Relaxed surfaces of NiZn2GeMg (P4/nmm)

Miller indices refer to the conventional cell with roughly a = 4.0 Å, c = 9.6 Å. A slab's termination, or an adsorbate's site, needn't be the most stable one. Unless it was free, the lattice is the bulk crystal's, which may come from another functional.

A (001) slab (4 Ge, 4 Mg, 4 Ni and 8 Zn atoms), relaxed in PBEsol:
20
Lattice="3.9798 0 0 0 3.9798 0 0 0 31.3023" pbc="T T F"
Mg 0 1.99 7.297
Ge 1.99 0 7.584
Zn 0 0 9.391
Zn 1.99 1.99 9.391
Ni 1.99 0 10.814
Ni 0 1.99 10.871
Zn 0 0 12.314
Zn 1.99 1.99 12.314
Ge 0 1.99 14.013
Mg 1.99 0 14.548
Mg 0 1.99 16.754
Ge 1.99 0 17.289
Zn 0 0 18.988
Zn 1.99 1.99 18.988
Ni 1.99 0 20.431
Ni 0 1.99 20.488
Zn 0 0 21.911
Zn 1.99 1.99 21.911
Ge 0 1.99 23.719
Mg 1.99 0 24.006
